Relaxed structures from a DFT study of a free-standing (111) film of 5 cation layers cut from polar orthorhombic (Pca21) ZrO2; polar axis c, with 2 H2O taken up on each face and 1 × (H⁺ taken off on the positive face and H⁺ added on the negative face) per 46 Å² cell

They can include metastable forms, forms that only their symmetry keeps from distorting, and reference structures, such as a clean host or a free molecule. Many lattices were held, and may come from another functional. Learned potentials proposed many of the starting structures, and made any amorphous part.

A film (8 H, 44 O and 20 Zr atoms), relaxed in r2SCAN+rVV10:
72
Lattice="7.1749 0 0 3.5716 6.3778 0 0 0 30.6" pbc="T T F"
H 8.779 3.775 7.018
H 5.793 3.983 7.061
H 4.952 6.275 7.531
O 8.219 3.297 7.636
O 5.643 4.656 7.732
O 0.783 0.365 8.15
O 8.851 5.82 8.291
O 3.701 2.67 8.493
Zr 3.544 4.836 9.021
Zr 1.851 1.901 9.162
Zr 7.245 4.627 9.205
Zr 5.24 1.313 9.278
O 6.831 2.581 9.488
O 3.34 0.314 9.745
O 9.176 3.811 10.078
O 5.036 4.739 10.288
O 6.41 0.022 10.453
O 1.601 1.466 11.2
O 4.579 2.066 11.163
O 7.262 4.667 11.472
Zr 3.455 0.437 11.957
Zr 5.39 3.725 12.079
Zr 8.852 3.396 12.2
Zr 7.195 0.241 12.288
O 3.358 4.507 12.435
O 6.969 2.308 12.795
O 5.479 5.793 12.965
O 5.143 0.184 13.083
O 2.823 2 13.356
O 8.182 4.088 14.132
O 5.171 3.452 14.186
O 7.244 0.286 14.532
Zr 7.026 2.466 14.94
Zr 5.237 5.382 15.133
Zr 8.943 5.738 15.06
Zr 3.573 2.267 15.218
O 3.355 0.134 15.297
O 3.358 4.312 15.771
O 5.434 1.443 15.905
O 1.558 2.18 16.022
O 6.426 4.037 16.32
O 4.619 6.061 17.098
O 8.752 5.491 17.171
O 3.63 2.303 17.487
Zr 3.439 4.47 17.916
Zr 1.762 1.369 17.972
Zr 5.215 1.048 18.117
O 6.934 2.131 18.208
Zr 7.12 4.281 18.201
O 6.919 6.329 18.712
O 8.982 3.453 18.861
O 5.142 4.156 19.015
O 10.013 6.06 19.278
O 1.597 1.114 20.081
O 4.591 1.702 20.102
O 7.257 4.403 20.538
Zr 3.355 0.121 20.845
Zr 8.758 2.992 21.031
Zr 5.333 3.419 21.091
Zr 10.698 6.343 21.106
O 3.215 4.178 21.217
O 6.906 1.998 21.565
O 5.289 5.529 21.72
O 8.722 6.304 22.207
O 2.763 1.635 22.262
H 5.169 0.745 22.733
H 3.451 2.095 22.784
O 5.016 3.005 23.109
O 8.282 3.834 23.141
H 8.357 4.814 23.056
H 7.376 3.607 23.408
H 4.495 3.663 23.582

A film (8 H, 44 O and 20 Zr atoms), relaxed in r2SCAN+rVV10:
72
Lattice="7.1749 0 0 3.5716 6.3778 0 0 0 30.8" pbc="T T F"
H 8.797 3.77 7.015
H 5.812 3.978 7.056
H 4.971 6.265 7.529
O 8.236 3.291 7.632
O 5.661 4.649 7.728
O 0.801 0.357 8.146
O 8.865 5.815 8.289
O 3.716 2.664 8.491
Zr 3.561 4.829 9.019
Zr 1.865 1.895 9.157
Zr 7.261 4.62 9.202
Zr 5.256 1.306 9.275
O 6.848 2.574 9.482
O 3.355 0.308 9.743
O 9.19 3.805 10.074
O 5.054 4.731 10.285
O 6.429 0.017 10.449
O 1.616 1.462 11.196
O 4.596 2.06 11.161
O 7.277 4.662 11.472
Zr 3.468 0.432 11.952
Zr 5.403 3.719 12.08
Zr 8.866 3.391 12.196
Zr 7.21 0.239 12.285
O 3.371 4.504 12.43
O 6.983 2.305 12.795
O 5.491 5.79 12.961
O 5.159 0.179 13.075
O 2.838 1.996 13.354
O 8.203 4.081 14.13
O 5.182 3.45 14.186
O 7.256 0.284 14.531
Zr 7.043 2.466 14.943
Zr 8.952 5.74 15.048
Zr 5.254 5.382 15.132
Zr 3.575 2.259 15.219
O 3.373 0.131 15.275
O 3.369 4.311 15.772
O 5.443 1.448 15.904
O 1.57 2.176 16.035
O 6.448 4.037 16.312
O 4.662 6.064 17.092
O 8.744 5.503 17.16
O 3.631 2.279 17.505
Zr 3.443 4.463 17.894
Zr 1.756 1.375 18.012
Zr 5.229 1.044 18.105
O 6.943 2.138 18.2
Zr 7.137 4.285 18.199
O 8.993 3.482 18.85
O 6.937 6.33 18.79
O 5.152 4.145 18.976
O 10.084 6.069 19.216
O 1.562 1.182 20.141
O 4.729 1.664 20.13
O 7.212 4.292 20.537
Zr 3.404 0.111 20.905
Zr 5.312 3.447 21.032
Zr 8.82 3.043 21.127
O 3.33 4.147 21.065
Zr 3.525 6.277 21.067
O 5.306 5.538 21.718
O 6.985 1.905 21.842
O 8.78 6.149 22.016
O 2.88 1.658 22.274
H 8.671 5.311 22.601
H 6.592 2.11 22.717
H 3.616 2.071 22.79
O 8.426 3.891 23.011
O 5.045 2.995 23.065
H 4.927 3.735 23.665
H 8.85 3.516 23.785

A film (8 H, 44 O and 20 Zr atoms), relaxed in r2SCAN+rVV10:
72
Lattice="7.1749 0 0 3.5716 6.3778 0 0 0 30.6" pbc="T T F"
H 8.78 3.778 6.982
H 5.798 3.988 7.021
H 4.959 6.268 7.501
O 8.219 3.299 7.6
O 5.646 4.657 7.695
O 0.786 0.364 8.112
O 8.848 5.824 8.256
O 3.699 2.672 8.458
Zr 3.543 4.838 8.985
Zr 1.848 1.903 9.124
Zr 5.238 1.315 9.243
Zr 7.244 4.628 9.17
O 6.831 2.581 9.449
O 3.338 0.315 9.711
O 9.173 3.814 10.042
O 5.035 4.738 10.251
O 6.412 0.025 10.415
O 4.578 2.068 11.128
O 1.599 1.47 11.164
O 7.259 4.669 11.439
Zr 3.45 0.439 11.92
Zr 5.386 3.726 12.047
Zr 8.849 3.399 12.163
Zr 7.193 0.246 12.251
O 3.354 4.511 12.399
O 6.966 2.312 12.762
O 5.474 5.797 12.927
O 5.142 0.185 13.041
O 2.819 2.003 13.321
O 8.183 4.089 14.096
O 5.166 3.456 14.153
O 7.241 0.292 14.497
Zr 7.027 2.472 14.909
Zr 8.937 5.746 15.013
Zr 5.238 5.389 15.1
O 3.357 0.138 15.241
Zr 3.561 2.265 15.184
O 3.352 4.317 15.734
O 5.428 1.451 15.868
O 1.555 2.185 16.002
O 6.427 4.042 16.281
O 8.727 5.505 17.126
O 4.641 6.074 17.057
O 3.619 2.284 17.466
Zr 3.426 4.467 17.855
Zr 1.741 1.384 17.978
Zr 5.217 1.048 18.066
O 6.928 2.144 18.16
Zr 7.124 4.285 18.167
O 6.917 6.337 18.747
O 8.984 3.486 18.819
O 5.13 4.153 18.946
O 10.065 6.068 19.184
O 1.534 1.196 20.109
O 4.725 1.668 20.085
O 7.195 4.282 20.49
Zr 3.394 0.108 20.854
Zr 5.295 3.45 20.995
Zr 10.689 6.287 21.029
Zr 8.811 3.047 21.121
O 3.31 4.155 21.063
O 5.297 5.543 21.666
O 6.976 1.911 21.843
O 8.764 6.165 21.971
O 2.882 1.636 22.218
H 8.652 5.324 22.555
H 6.524 2.049 22.701
H 3.59 2.033 22.772
O 5.077 3.032 23.041
O 8.53 3.909 23.005
H 4.708 3.704 23.618
H 7.79 3.715 23.585

A film (8 H, 44 O and 20 Zr atoms), relaxed in r2SCAN+rVV10:
72
Lattice="7.1749 0 0 3.5716 6.3778 0 0 0 30.8" pbc="T T F"
H 8.789 3.776 7.019
H 5.802 3.983 7.063
H 4.965 6.269 7.535
O 8.229 3.297 7.636
O 5.652 4.654 7.735
O 0.794 0.362 8.15
O 8.858 5.821 8.294
O 3.708 2.67 8.496
Zr 3.552 4.836 9.023
Zr 1.857 1.9 9.161
Zr 7.254 4.626 9.207
Zr 5.247 1.313 9.281
O 6.84 2.579 9.486
O 3.347 0.313 9.747
O 9.182 3.81 10.079
O 5.043 4.738 10.292
O 6.419 0.023 10.454
O 1.608 1.466 11.201
O 4.587 2.066 11.166
O 7.269 4.667 11.475
Zr 3.459 0.437 11.957
Zr 5.396 3.725 12.085
Zr 8.858 3.395 12.201
Zr 7.203 0.243 12.289
O 3.363 4.509 12.438
O 6.975 2.309 12.799
O 5.485 5.794 12.968
O 5.15 0.184 13.08
O 2.828 2 13.359
O 8.191 4.087 14.134
O 5.176 3.454 14.191
O 7.251 0.289 14.535
Zr 7.035 2.468 14.946
Zr 5.245 5.385 15.14
Zr 8.948 5.743 15.051
Zr 3.572 2.265 15.225
O 3.364 0.134 15.291
O 3.361 4.316 15.773
O 5.437 1.446 15.907
O 1.562 2.182 16.038
O 6.436 4.038 16.32
O 4.635 6.064 17.105
O 8.754 5.496 17.166
O 3.632 2.298 17.495
Zr 3.433 4.474 17.904
Zr 1.763 1.377 18.011
Zr 5.219 1.045 18.11
O 6.936 2.133 18.213
Zr 7.146 4.286 18.196
O 6.916 6.321 18.727
O 8.988 3.482 18.865
O 5.149 4.129 19.002
O 10.052 6.059 19.264
O 1.626 1.18 20.125
O 4.602 1.677 20.087
O 7.217 4.38 20.518
Zr 3.37 0.117 20.869
Zr 5.317 3.417 20.981
Zr 8.738 3.031 21.112
Zr 10.661 6.369 21.114
O 3.309 4.099 21.23
O 6.843 1.993 21.529
O 5.27 5.574 21.719
O 8.726 6.185 22.066
O 2.805 1.639 22.327
H 8.587 5.353 22.608
H 3.444 1.947 22.977
O 8.195 3.83 23.063
O 5.553 3.487 23.29
H 6.56 3.478 23.343
H 5.325 4.421 23.416
H 8.739 3.496 23.781
